Relaxed structures from a DFT study of Te on O's site at the I1 stacking fault on (0001) in ZnO (P63mc)

They can include metastable forms and reference structures, such as a clean host or a free molecule. Learned potentials proposed many of the starting structures, and made any amorphous part.

A guest at one site (O107TeZn108), relaxed in r2SCAN:
216
Lattice="9.7068 -5.6042 0 0 11.2085 0 -1.6178 0.934 23.4646" pbc="T T T"
Zn 8.093 -2.807 0.001
Zn 1.62 2.8 0.004
Zn 0.006 5.602 0.001
O 4.853 -2.801 1.962
O 8.091 -2.807 1.975
O -0.002 0.004 1.971
O 3.238 0.004 1.97
O 6.468 0.001 1.953
O 1.619 2.801 1.98
O 4.851 2.797 1.97
O 8.088 2.801 1.962
O 0.005 5.604 1.975
O 3.231 5.603 1.971
O 6.472 5.604 1.957
O 1.617 8.405 1.957
Zn 4.858 -0.936 2.585
Zn 8.083 -0.931 2.572
Zn 0.001 1.867 2.604
Zn 3.235 1.868 2.604
Zn 6.475 1.864 2.585
Zn 1.618 4.668 2.604
Zn 4.857 4.671 2.575
Zn 8.084 4.668 2.583
Zn 0 7.478 2.586
Zn 3.235 7.477 2.583
Zn 6.466 7.468 2.585
Zn 1.618 10.27 2.575
O 8.077 -0.928 4.542
O 4.864 4.675 4.544
O 1.618 10.262 4.544
O 4.865 -0.94 4.556
O 0 1.868 4.585
O 3.235 1.868 4.585
O 6.481 1.86 4.556
O 1.618 4.669 4.585
O 8.077 4.664 4.554
O 0.001 7.485 4.556
O 3.235 7.484 4.554
O 6.46 7.464 4.556
Zn 4.853 -2.803 5.198
Zn 8.067 -2.791 5.157
Zn 3.236 -0.025 5.159
Zn 6.47 0 5.202
Zn 1.618 2.801 5.208
Zn 4.875 2.813 5.159
Zn 8.089 2.802 5.198
Zn -0.021 5.616 5.157
Zn 3.256 5.617 5.158
Zn 6.473 5.604 5.201
Zn 1.618 8.404 5.201
Zn -0.001 11.183 5.158
O 8.049 -2.778 7.126
O 3.233 -0.047 7.128
O 4.893 2.827 7.128
O -0.042 5.625 7.126
O 3.277 5.625 7.127
O 0.002 11.161 7.127
O 4.853 -2.803 7.169
O 6.464 0.003 7.173
O 1.618 2.801 7.216
O 8.089 2.801 7.169
O 6.478 5.608 7.173
O 1.618 8.397 7.173
Zn -0.076 1.824 7.663
Zn 3.31 1.824 7.664
Zn 1.618 4.756 7.663
Zn 4.855 -0.94 7.808
Zn 8.082 -0.931 7.812
Zn 6.477 1.868 7.808
Zn 4.86 4.674 7.812
Zn 8.086 4.664 7.808
Zn -0.004 7.476 7.807
Zn 3.239 7.476 7.808
Zn 6.465 7.472 7.807
Zn 1.617 10.265 7.812
O -0.089 1.816 9.629
O 3.324 1.817 9.63
O 1.618 4.772 9.629
O 1.618 -0.926 9.789
O 4.86 -0.935 9.778
O 8.096 -0.939 9.789
O 6.475 1.862 9.778
Zn 1.617 2.801 9.795
O 4.846 4.665 9.789
O 8.082 4.669 9.778
O 0.002 7.478 9.777
O 3.233 7.478 9.778
O 6.467 7.466 9.777
Zn 4.853 -2.803 10.396
Zn 8.095 -2.812 10.42
Zn -0.005 0.009 10.42
Zn 3.241 0.009 10.42
Zn 6.473 -0.002 10.417
Zn 4.847 2.792 10.42
Zn 8.089 2.802 10.396
Zn 0.011 5.603 10.42
Zn 3.225 5.603 10.42
Zn 6.469 5.603 10.417
Zn 1.618 8.408 10.417
Te 1.618 2.802 12.298
O 4.853 -2.803 12.373
O 7.943 -2.793 12.406
O 3.299 -0.131 12.407
O 6.435 0.02 12.405
O 4.999 2.812 12.407
O 8.089 2.801 12.373
O 6.507 5.624 12.405
O -0.082 5.724 12.406
O 3.317 5.725 12.407
O 1.618 8.364 12.405
O -0.064 11.077 12.407
Zn 8.131 -4.647 13.043
Zn 4.811 0.958 13.043
Zn 1.617 6.489 13.043
Zn 6.373 -1.821 13.056
Zn 7.998 0.994 13.056
Zn 6.569 3.784 13.057
Zn 4.944 6.598 13.056
Zn -0.007 9.231 13.056
Zn 3.242 9.231 13.057
Zn 1.617 0.498 13.193
Zn -0.377 3.953 13.192
Zn 3.613 3.953 13.193
O 8.091 -4.67 15.03
O 6.454 -1.861 15.036
O 4.851 0.935 15.03
O 8.074 0.944 15.036
O 6.488 3.743 15.036
O 1.617 6.535 15.03
O 4.868 6.549 15.036
O -0.002 9.321 15.036
O 3.237 9.321 15.036
O 1.617 0.849 15.132
O -0.073 3.778 15.131
O 3.309 3.778 15.132
Zn 1.617 2.802 15.557
Zn 4.853 -2.803 15.685
Zn 8.044 -2.823 15.705
Zn 3.275 -0.029 15.705
Zn 6.467 0.001 15.668
Zn 4.897 2.781 15.705
Zn 8.089 2.801 15.685
Zn 6.475 5.606 15.668
Zn -0.005 5.652 15.704
Zn 3.24 5.652 15.705
Zn 1.617 8.401 15.668
Zn -0.04 11.18 15.705
O 6.472 -0.001 17.642
O 1.617 2.802 17.572
O 6.471 5.604 17.643
O 1.617 8.406 17.643
O 4.854 -2.803 17.654
O 8.074 -2.81 17.67
O 3.25 -0.009 17.671
O 4.868 2.794 17.671
O 8.089 2.801 17.654
O -0.001 5.62 17.67
O 3.236 5.621 17.67
O -0.014 11.199 17.671
Zn 1.617 0.948 18.232
Zn 0.012 3.729 18.233
Zn 3.223 3.729 18.232
Zn 6.466 -1.862 18.284
Zn 4.861 0.929 18.291
Zn 8.081 0.934 18.284
Zn 6.477 3.743 18.282
Zn 1.617 6.546 18.291
Zn 4.862 6.539 18.284
Zn 8.082 6.534 18.291
Zn 0.003 9.332 18.284
Zn 3.232 9.332 18.282
O 1.617 0.939 20.216
O 0.003 3.734 20.217
O 3.23 3.734 20.216
O 8.088 -4.67 20.258
O 6.471 -1.866 20.253
O 4.856 0.932 20.259
O 8.086 0.933 20.253
O 6.474 3.739 20.252
O 1.617 6.538 20.258
O 4.856 6.538 20.254
O 0.001 9.338 20.254
O 3.234 9.336 20.252
Zn 4.854 -2.802 20.872
Zn 8.097 -2.796 20.862
Zn 0.009 0.004 20.859
Zn 3.226 0.003 20.855
Zn 6.472 -0.001 20.882
Zn 1.617 2.802 20.853
Zn 4.845 2.808 20.855
Zn 8.089 2.8 20.872
Zn -0.002 5.593 20.862
Zn 3.236 5.594 20.859
Zn 6.473 5.605 20.877
Zn 1.618 8.404 20.877
O 4.855 -2.8 22.842
O 8.094 -2.799 22.837
O 0.003 0.003 22.835
O 3.23 0.002 22.829
O 1.616 2.803 22.828
O 4.849 2.806 22.829
O 8.088 2.799 22.842
O 0 5.598 22.837
O 3.234 5.6 22.835
O 6.474 5.604 22.846
O 1.619 8.403 22.846
O 6.474 -0.002 22.852
Zn 4.848 0.937 23.446
Zn 3.236 -1.864 23.455
Zn -1.615 0.937 23.46
Zn 1.619 0.938 23.46
Zn 3.232 3.733 23.46
Zn 6.468 3.733 23.455
Zn 1.616 6.534 23.46
Zn 4.851 6.537 23.452
Zn -0.001 9.343 23.452

A guest at one site (O107TeZn108), relaxed in r2SCAN:
216
Lattice="9.7068 -5.6042 0 0 11.2085 0 -1.6178 0.934 23.4646" pbc="T T T"
O 6.479 -0.005 1.936
O 3.235 5.615 1.938
O -0.01 11.203 1.938
O 8.077 -2.794 1.951
O 3.236 -0.003 1.97
O 1.615 2.803 1.971
O 4.856 2.803 1.97
O 8.099 2.81 1.951
O -0.014 5.61 1.951
O 6.484 5.61 1.951
O 1.619 8.392 1.951
O 4.851 8.393 1.951
Zn 6.471 -3.736 2.593
Zn 4.872 -0.947 2.553
Zn 8.087 -0.933 2.597
Zn -0.021 1.858 2.552
Zn 3.235 1.868 2.583
Zn 6.491 1.858 2.553
Zn 1.616 4.693 2.552
Zn 4.855 4.692 2.552
Zn 8.09 4.671 2.598
Zn -0.001 7.472 2.593
Zn 3.235 7.471 2.598
Zn 1.599 10.262 2.552
O 4.891 -0.956 4.522
O -0.038 1.846 4.521
O 6.509 1.846 4.522
O 1.617 4.714 4.521
O 4.853 4.714 4.521
O 1.58 10.252 4.521
O 6.471 -3.736 4.564
O 8.088 -0.934 4.57
O 3.235 1.868 4.582
O 8.089 4.67 4.571
O 0 7.472 4.564
O 3.235 7.472 4.571
Zn 3.235 -0.072 5.055
Zn 1.555 2.838 5.055
Zn 4.916 2.838 5.055
Zn 8.083 -2.801 5.198
Zn 0.002 0.001 5.209
Zn 6.469 0.001 5.21
Zn 8.094 2.803 5.199
Zn -0.004 5.609 5.198
Zn 3.235 5.602 5.209
Zn 6.474 5.609 5.199
Zn 1.616 8.401 5.198
Zn 4.855 8.401 5.199
O 3.235 -0.09 7.018
O 1.54 2.847 7.017
O 4.931 2.847 7.017
O 8.081 -2.789 7.17
O 0.031 0.018 7.189
O 6.439 0.018 7.19
Zn 3.235 1.868 7.249
O 8.096 2.815 7.171
O -0.016 5.604 7.17
O 3.235 5.568 7.189
O 6.486 5.604 7.17
O 1.625 8.393 7.17
O 4.845 8.393 7.171
Zn 6.471 -3.736 7.788
Zn 1.647 -0.942 7.813
Zn 4.823 -0.942 7.813
Zn 8.066 -0.921 7.799
Zn 0.008 1.898 7.812
Zn 6.462 1.898 7.813
Zn 1.596 4.648 7.812
Zn 4.875 4.648 7.813
Zn 8.111 4.683 7.799
Zn 3.235 7.446 7.799
Zn 0 7.472 7.788
O 6.471 -3.736 9.762
O 4.897 -1.075 9.796
O 8.034 -0.903 9.78
O -0.144 1.901 9.795
Te 3.236 1.868 9.751
O 6.615 1.901 9.796
O 8.143 4.702 9.78
O 1.518 4.778 9.795
O 4.953 4.778 9.795
O 3.235 7.409 9.78
O 0 7.472 9.762
O 1.574 10.133 9.795
Zn 7.985 -2.738 10.439
Zn 0.062 0.036 10.402
Zn 6.409 0.036 10.402
Zn 8.193 2.866 10.44
Zn 3.235 5.533 10.402
Zn -0.107 5.662 10.439
Zn 6.578 5.662 10.439
Zn 1.621 8.284 10.439
Zn 4.85 8.285 10.44
Zn 3.235 -0.444 10.621
Zn 1.233 3.024 10.62
Zn 5.238 3.024 10.621
O 8.055 -2.775 12.424
O 0.024 0.014 12.397
O 6.446 0.014 12.397
O 8.122 2.83 12.425
O -0.041 5.619 12.424
O 3.235 5.575 12.397
O 6.511 5.619 12.424
O 1.624 8.363 12.424
O 4.846 8.363 12.425
O 3.235 -0.102 12.561
O 1.529 2.853 12.56
O 4.941 2.853 12.561
Zn 8.126 -4.642 13.045
Zn 6.427 -1.85 13.045
Zn 8.051 0.962 13.045
Zn 1.611 6.491 13.045
Zn 4.859 6.491 13.045
Zn 0.043 9.359 13.045
Zn 1.632 0.943 13.055
Zn 4.838 0.942 13.055
Zn 3.235 3.718 13.055
Zn -0.096 3.791 13.145
Zn 6.566 3.791 13.146
Zn 3.235 9.23 13.146
O 8.098 -4.662 15.023
O 6.459 -1.865 15.023
O 1.618 0.935 15.037
O 4.851 0.934 15.037
O 8.079 0.942 15.023
O 3.234 3.734 15.037
O 1.614 6.525 15.023
O 4.855 6.525 15.023
O 0.012 9.344 15.023
O -0.028 3.751 15.096
O 6.498 3.752 15.097
O 3.234 9.308 15.097
Zn 3.234 -0.006 15.649
Zn 4.857 2.805 15.649
Zn 8.063 -2.805 15.677
Zn 0.004 0.003 15.658
Zn 6.465 0.002 15.658
Zn 1.611 2.805 15.651
Zn 8.115 2.8 15.675
Zn -0.012 5.627 15.677
Zn 3.234 5.598 15.658
Zn 6.482 5.628 15.677
Zn 1.602 8.384 15.677
Zn 4.868 8.384 15.675
O 8.082 -2.804 17.645
O -0.001 0 17.631
O 3.234 -0.001 17.629
O 6.471 -0.001 17.632
O 1.615 2.803 17.63
O 4.853 2.803 17.629
O 8.096 2.8 17.643
O -0.003 5.61 17.645
O 3.234 5.604 17.631
O 6.474 5.612 17.646
O 1.612 8.398 17.646
O 4.858 8.4 17.643
Zn 3.235 -1.868 18.246
Zn 4.849 0.936 18.25
Zn 6.471 3.735 18.246
Zn 8.095 -4.67 18.269
Zn 6.468 -1.865 18.265
Zn 1.62 0.936 18.252
Zn 8.084 0.934 18.265
Zn 0 3.736 18.253
Zn 3.234 3.733 18.252
Zn 1.62 6.532 18.269
Zn 4.849 6.533 18.265
Zn 0.002 9.345 18.265
O 8.092 -4.669 20.24
O 3.236 -1.867 20.221
O 6.471 -1.869 20.234
O 1.617 0.936 20.228
O 4.851 0.935 20.225
O 8.089 0.934 20.234
O 0 3.735 20.229
O 3.233 3.734 20.227
O 6.47 3.734 20.221
O 1.618 6.534 20.24
O 4.849 6.536 20.234
O -0.001 9.344 20.234
Zn 3.234 -0.001 20.849
Zn 6.468 0.001 20.847
Zn 4.853 2.803 20.849
Zn 8.087 2.804 20.848
Zn 6.47 5.601 20.844
Zn 1.62 8.408 20.844
Zn 4.85 8.406 20.848
Zn 8.09 -2.799 20.856
Zn 0.005 0.001 20.859
Zn 1.617 2.802 20.856
Zn -0.003 5.601 20.856
Zn 3.236 5.598 20.859
O 4.852 -2.802 22.819
O 8.089 -2.798 22.83
O 0.004 -0.001 22.831
O 3.232 -0.002 22.824
O 6.472 -0.001 22.816
O 1.618 2.802 22.833
O 4.853 2.805 22.824
O 8.088 2.802 22.819
O -0.004 5.602 22.83
O 3.238 5.601 22.831
O 6.469 5.602 22.814
O 1.618 8.409 22.814
Zn 6.465 -1.864 23.445
Zn 4.856 0.932 23.432
Zn 8.082 0.937 23.445
Zn 6.475 3.739 23.445
Zn 1.617 6.543 23.433
Zn 4.859 6.541 23.445
Zn 8.084 6.536 23.433
Zn 0.001 9.333 23.445
Zn 3.234 9.335 23.445
Zn 1.619 0.933 23.455
Zn 0 3.736 23.456
Zn 3.237 3.735 23.455

A guest at one site (O107TeZn108), relaxed in r2SCAN:
216
Lattice="9.7068 -5.6042 0 0 11.2085 0 -1.6178 0.934 23.4646" pbc="T T T"
Zn 4.855 -2.791 -0.002
Zn 8.089 -2.8 0.021
Zn 0.005 -0.004 0.004
Zn 6.464 -0.004 -0.002
Zn 1.626 2.803 0.004
Zn 4.844 2.802 -0.002
Zn 8.088 2.805 0.021
Zn 0 5.607 0.015
Zn 3.235 5.607 0.021
Zn 6.471 5.607 0.015
Zn 1.615 8.418 -0.002
O 4.853 -2.797 1.971
O 8.088 -2.8 1.989
O 0 0 1.979
O 3.235 0.002 1.969
O 6.468 0 1.971
O 1.619 2.804 1.979
O 4.849 2.803 1.972
O 8.088 2.805 1.989
O 0 5.606 1.984
O 3.234 5.606 1.989
O 6.471 5.605 1.984
O 1.616 8.412 1.972
Zn 6.466 -3.733 2.599
Zn 1.619 -0.932 2.599
Zn 4.852 -0.932 2.6
Zn 8.085 -0.929 2.599
Zn 0.001 1.869 2.6
Zn 3.236 1.868 2.599
Zn 6.466 1.868 2.593
Zn 1.616 4.671 2.607
Zn 4.853 4.668 2.599
Zn 8.088 4.674 2.607
Zn 0.003 7.476 2.599
Zn 3.235 7.479 2.593
O 6.47 -3.736 4.569
O 4.858 -0.936 4.573
O 8.089 -0.933 4.569
O -0.002 1.869 4.575
O 3.238 1.869 4.573
O 6.468 1.867 4.564
O 1.617 4.676 4.579
O 4.852 4.669 4.569
O 8.083 4.668 4.579
O 0 7.474 4.569
O 3.236 7.476 4.564
O 1.618 10.273 4.573
Zn 8.083 -2.798 5.192
Zn 3.239 -0.002 5.186
Zn 6.476 0.003 5.194
Zn 1.618 2.805 5.187
Zn 4.859 2.805 5.194
Zn 8.086 2.794 5.192
Zn -0.007 5.61 5.195
Zn 3.241 5.611 5.192
Zn 6.463 5.608 5.195
Zn 1.618 8.4 5.194
Zn 4.853 8.401 5.194
Zn -0.003 11.207 5.187
O 8.076 -2.796 7.164
O 3.245 -0.007 7.161
O 6.486 0.005 7.164
O 1.618 2.81 7.162
O 4.866 2.807 7.165
O 8.086 2.784 7.163
O -0.013 5.613 7.165
O 3.249 5.613 7.163
O 6.456 5.609 7.165
O 1.618 8.39 7.165
O 4.856 8.389 7.164
O -0.008 11.202 7.162
Zn 4.877 -0.949 7.755
Zn 8.092 -0.936 7.813
Zn -0.01 1.872 7.756
Zn 3.246 1.872 7.757
Zn 6.47 1.864 7.814
Zn 1.618 4.695 7.753
Zn 4.85 4.668 7.813
Zn 8.066 4.655 7.753
Zn -0.002 7.474 7.813
Zn 3.237 7.473 7.814
Zn 6.473 7.468 7.813
Zn 1.618 10.262 7.757
O 4.909 -0.969 9.72
O -0.003 1.867 9.728
O 3.241 1.867 9.729
O 8.036 4.636 9.719
O 1.619 4.73 9.719
O 1.619 10.267 9.729
O 8.108 -0.945 9.787
O 6.457 1.854 9.788
O 4.837 4.659 9.787
O -0.001 7.489 9.788
O 3.239 7.489 9.788
O 6.488 7.458 9.787
Zn 3.287 -0.032 10.258
Zn 1.619 2.857 10.257
Zn -0.049 11.177 10.257
Zn 4.871 -2.809 10.414
Zn 8.106 -2.814 10.427
Zn 6.484 -0.016 10.414
Zn 4.839 2.79 10.427
Zn 8.074 2.796 10.414
Zn 0.007 5.617 10.413
Zn 3.231 5.617 10.414
Zn 6.461 5.588 10.413
Zn 1.619 8.421 10.427
O 3.309 -0.045 12.225
O 1.62 2.88 12.225
O -0.069 11.164 12.225
O 4.876 -2.803 12.391
O 8.124 -2.824 12.412
O 6.481 -0.023 12.392
O 4.823 2.78 12.413
O 8.071 2.802 12.391
O 0.015 5.617 12.391
O 3.225 5.617 12.391
O 6.466 5.581 12.391
O 1.62 8.441 12.413
Zn 1.62 0.93 12.485
Zn 6.501 -1.887 13.03
Zn 3.26 -1.848 13.027
Zn 4.846 0.9 13.027
Zn 8.091 0.931 13.002
Zn 0.034 3.74 13.026
Zn 3.206 3.74 13.027
Zn 6.446 3.717 13.03
Zn 4.855 6.535 13.002
Zn 8.1 6.504 13.026
Zn 1.62 6.567 13.03
Zn -0.02 9.361 13.027
O 6.523 -1.899 15.013
Te 1.62 0.932 14.968
O 4.997 0.905 15.011
O 8.091 0.932 14.976
O 6.423 3.705 15.014
O -0.046 3.87 15.01
O 3.285 3.871 15.01
O 4.855 6.536 14.976
O 7.948 6.509 15.01
O 1.619 6.594 15.013
O -0.093 9.229 15.01
O 3.332 9.229 15.011
Zn 8.151 -2.839 15.633
Zn 4.794 2.765 15.633
Zn 1.619 8.474 15.633
Zn 6.575 -0.056 15.659
Zn 7.993 2.739 15.659
Zn 6.371 5.548 15.659
Zn -0.003 5.717 15.658
Zn 3.242 5.718 15.659
Zn 4.953 8.343 15.659
Zn 3.626 -0.227 15.83
Zn 1.62 3.25 15.83
Zn -0.387 10.982 15.829
O 8.096 -2.806 17.625
O 6.489 -0.008 17.639
O 4.848 2.799 17.625
O 8.075 2.791 17.639
O -0.001 5.623 17.638
O 3.238 5.623 17.639
O 6.455 5.596 17.638
O 1.619 8.413 17.625
O 4.87 8.395 17.639
O 3.312 -0.044 17.761
O 1.619 2.889 17.761
O -0.074 11.165 17.76
Zn 1.619 0.934 18.183
Zn 6.48 -1.873 18.268
Zn 8.09 0.934 18.288
Zn 4.905 0.958 18.315
Zn 6.465 3.732 18.267
Zn -0.045 3.767 18.316
Zn 3.283 3.767 18.316
Zn 1.619 6.547 18.267
Zn 4.855 6.538 18.288
Zn 8.04 6.563 18.316
Zn -0.003 9.285 18.316
Zn 3.241 9.284 18.316
O 6.472 -1.867 20.243
O 1.618 0.936 20.192
O 6.471 3.738 20.242
O 1.618 6.54 20.242
O 8.072 -4.659 20.28
O 4.871 0.945 20.28
O 8.089 0.936 20.256
O -0.016 3.748 20.28
O 3.252 3.748 20.28
O 4.854 6.54 20.256
O -0.001 9.323 20.28
O 3.237 9.322 20.28
Zn 0.009 0.007 20.841
Zn 3.227 0.007 20.839
Zn 1.617 2.794 20.842
Zn 4.865 -2.803 20.888
Zn 8.081 -2.796 20.902
Zn 6.479 -0.007 20.888
Zn 4.863 2.809 20.899
Zn 8.078 2.802 20.888
Zn 0.004 5.616 20.889
Zn 3.232 5.617 20.888
Zn 6.464 5.597 20.889
Zn 1.618 8.398 20.899
O 0.002 0.005 22.825
O 3.232 0.005 22.823
O 1.616 2.802 22.826
O 4.858 -2.8 22.857
O 8.087 -2.799 22.868
O 6.474 -0.001 22.857
O 4.855 2.806 22.865
O 8.084 2.804 22.857
O 0.001 5.61 22.857
O 3.233 5.611 22.857
O 6.469 5.604 22.857
O 1.617 8.406 22.865
Zn 1.617 0.937 23.458

A guest at one site (O107TeZn108), relaxed in r2SCAN:
216
Lattice="9.7068 -5.6042 0 0 11.2085 0 -1.6178 0.934 23.4646" pbc="T T T"
O 8.046 -2.778 1.911
O 3.236 -0.049 1.912
O 4.896 2.826 1.912
O -0.043 5.628 1.911
O 3.278 5.628 1.912
O -0.001 11.159 1.912
O 4.853 -2.803 1.96
O 6.469 0.001 1.964
O 1.618 2.801 1.983
O 8.089 2.802 1.96
O 6.473 5.605 1.963
O 1.618 8.403 1.963
Zn -0.072 1.826 2.437
Zn 3.307 1.826 2.438
Zn 1.618 4.752 2.437
Zn 4.857 -0.939 2.596
Zn 8.088 -0.934 2.603
Zn 6.477 1.866 2.596
Zn 4.854 4.67 2.603
Zn 8.084 4.665 2.596
Zn -0.002 7.478 2.596
Zn 3.237 7.478 2.596
Zn 6.465 7.47 2.596
Zn 1.617 10.273 2.604
O -0.084 1.819 4.398
O 3.32 1.819 4.399
O 1.618 4.767 4.398
O 8.117 -0.951 4.582
O 1.618 -0.902 4.582
O 4.869 -0.934 4.567
O 6.479 1.853 4.567
Zn 1.618 2.802 4.587
O 4.825 4.654 4.582
O 8.073 4.67 4.567
O 0.009 7.485 4.567
O 3.227 7.485 4.567
O 6.464 7.458 4.567
Zn 4.853 -2.803 5.182
Zn 8.1 -2.83 5.204
Zn -0.019 0.023 5.204
Zn 3.254 0.023 5.205
Zn 6.493 -0.013 5.203
Zn 4.843 2.774 5.204
Zn 8.089 2.802 5.182
Zn 0.029 5.608 5.204
Zn 3.206 5.608 5.204
Zn 6.45 5.591 5.203
Zn 1.618 8.431 5.203
Te 1.617 2.801 7.089
O 4.853 -2.802 7.155
O 7.947 -2.827 7.186
O 3.328 -0.111 7.187
O 6.519 -0.028 7.186
O 4.995 2.777 7.187
O 8.089 2.801 7.155
O 6.423 5.576 7.187
O -0.05 5.739 7.186
O 3.285 5.739 7.186
O 1.618 8.461 7.186
O -0.093 11.097 7.187
Zn 4.949 -0.994 7.835
Zn 8.146 -0.968 7.809
Zn 1.618 -0.868 7.81
Zn 6.571 1.814 7.835
Zn 4.796 4.637 7.81
Zn 7.993 4.61 7.835
Zn 6.371 7.418 7.835
Zn -0.003 7.585 7.835
Zn 3.239 7.585 7.835
Zn -0.375 1.651 7.994
Zn 3.61 1.652 7.994
Zn 1.618 5.102 7.994
O 1.618 -0.926 9.802
O 4.869 -0.945 9.815
O 8.096 -0.938 9.802
O 6.488 1.86 9.815
O 4.847 4.666 9.802
O 8.074 4.659 9.815
O -0.001 7.491 9.814
O 3.237 7.491 9.815
O 6.454 7.464 9.814
O -0.072 1.826 9.924
O 3.307 1.827 9.924
O 1.618 4.753 9.924
Zn 6.48 -0.005 10.443
Zn 1.618 2.802 10.357
Zn 6.463 5.6 10.443
Zn 1.618 8.415 10.443
Zn 4.854 -2.802 10.465
Zn 8.042 -2.782 10.489
Zn 3.241 -0.051 10.489
Zn 4.9 2.823 10.489
Zn 8.089 2.802 10.465
Zn -0.041 5.634 10.489
Zn 3.277 5.635 10.489
Zn -0.006 11.157 10.489
O 4.854 -2.802 12.439
O 6.465 0.004 12.423
O 1.617 2.803 12.375
O 8.09 2.802 12.439
O 6.478 5.609 12.423
O 1.618 8.399 12.423
O 8.074 -2.791 12.458
O 3.234 -0.018 12.459
O 4.869 2.813 12.459
O -0.017 5.612 12.458
O 3.253 5.613 12.459
O 0.001 11.19 12.459
Zn 1.618 0.95 13.039
Zn 0.013 3.729 13.041
Zn 3.222 3.729 13.039
Zn 8.095 -4.666 13.056
Zn 6.46 -1.854 13.074
Zn 4.849 0.937 13.056
Zn 8.072 0.937 13.074
Zn 6.484 3.75 13.072
Zn 1.618 6.532 13.056
Zn 4.871 6.542 13.074
Zn 0.006 9.324 13.074
Zn 3.23 9.323 13.072
O 8.091 -4.667 15.03
O 6.469 -1.863 15.042
O 1.617 0.941 15.017
O 4.854 0.934 15.03
O 8.084 0.934 15.042
O 0.004 3.734 15.018
O 3.23 3.734 15.017
O 6.476 3.741 15.04
O 1.617 6.536 15.03
O 4.859 6.539 15.043
O 0.002 9.336 15.043
O 3.234 9.335 15.04
Zn 8.094 -2.798 15.649
Zn 0.005 0.004 15.646
Zn 3.23 0.002 15.641
Zn 4.849 2.806 15.641
Zn -0.001 5.599 15.649
Zn 3.235 5.599 15.646
Zn 4.854 -2.801 15.661
Zn 6.466 0.003 15.665
Zn 1.617 2.803 15.654
Zn 8.089 2.801 15.661
Zn 6.479 5.609 15.66
Zn 1.618 8.398 15.661
O 4.855 -2.799 17.63
O 8.093 -2.8 17.624
O 0.002 0.004 17.622
O 3.232 0.002 17.616
O 6.472 0 17.636
O 1.616 2.804 17.626
O 4.851 2.806 17.616
O 8.088 2.8 17.63
O 0 5.601 17.624
O 3.234 5.602 17.622
O 6.476 5.606 17.63
O 1.619 8.403 17.63
Zn 8.092 -4.666 18.249
Zn 3.236 -1.864 18.242
Zn 1.619 0.936 18.247
Zn 4.848 0.938 18.235
Zn 3.235 3.735 18.247
Zn 6.469 3.735 18.242
Zn 1.617 6.535 18.249
Zn 4.853 6.538 18.238
Zn 0.001 9.342 18.238
Zn 6.475 -1.87 18.252
Zn 8.093 0.933 18.252
Zn 0.001 3.737 18.256
O 8.087 -4.667 20.223
O 3.235 -1.867 20.213
O 6.472 -1.872 20.225
O 1.621 0.937 20.221
O 4.85 0.936 20.205
O 8.093 0.935 20.225
O 0 3.736 20.231
O 3.235 3.732 20.221
O 6.47 3.736 20.213
O 1.614 6.539 20.223
O 4.855 6.539 20.208
O 0 9.339 20.208
Zn 3.242 -0.002 20.839
Zn 6.465 0.004 20.824
Zn 4.858 2.798 20.839
Zn 8.09 2.81 20.837
Zn 3.24 5.606 20.826
Zn 6.465 5.602 20.837
Zn 1.617 8.413 20.837
Zn 4.847 8.402 20.837
Zn 0.001 11.204 20.826
Zn 8.089 -2.803 20.853
Zn 1.619 2.801 20.851
Zn 0 5.605 20.853
O 8.087 -2.804 22.833
O 3.249 -0.006 22.809
O 6.46 0.006 22.793
O 1.621 2.8 22.831
O 4.866 2.793 22.809
O 8.09 2.817 22.808
O 0 5.607 22.833
O 3.246 5.61 22.794
O 6.457 5.598 22.807
O 1.616 8.421 22.807
O 4.841 8.397 22.808
O 0 11.197 22.794
Zn 6.448 -1.857 23.407
Zn 1.62 0.909 23.409
Zn 8.067 0.948 23.407
Zn 0 3.736 23.445
Zn 3.258 3.747 23.409
Zn 8.087 6.512 23.408
Zn 1.639 6.553 23.408
Zn 3.235 -1.868 23.453
Zn 4.854 0.934 23.457
Zn 6.471 3.736 23.453
Zn 4.853 6.538 23.456
Zn 0 9.34 23.456
